Relaxed crystal structures

ZnBeGe2N4 (I-4), relaxed in HSE06:
{"group": "I-4", "cell": {"a": 4.35, "c": 8.639}, "sites": [["Zn", "2a", 0, 0, 0], ["Be", "2c", 0, 0.5, 0.25], ["Ge", "2b", 0, 0, 0.5], ["Ge", "2d", 0, 0.5, 0.75], ["N", "8g", 0.2283, 0.2417, 0.3657]]}

ZnBeGe2N4 (Pc), relaxed in HSE06:
{"group": "Pn", "cell": {"a": 6.158, "b": 5.307, "c": 5.002, "beta": 90.1}, "sites": [["Zn", "2a", 0.625, 0.8326, 0], ["Be", "2a", 0.3734, 0.6632, 0.5023], ["Ge", "2a", 0.125, 0.8255, 0.0009], ["Ge", "2a", 0.8745, 0.6601, 0.5008], ["N", "2a", 0.6198, 0.8355, 0.4067], ["N", "2a", 0.131, 0.8024, 0.3728], ["N", "2a", 0.3599, 0.6591, 0.8552], ["N", "2a", 0.8893, 0.6469, 0.8727]]}

ZnAlON (P3m1), relaxed in HSE06:
{"group": "P3m1", "cell": {"a": 3.141, "c": 5.147}, "sites": [["Al", "1b", "1/3", "2/3", 0], ["O", "1b", "1/3", "2/3", 0.352], ["Zn", "1c", "2/3", "1/3", 0.5147], ["N", "1c", "2/3", "1/3", 0.8982]]}
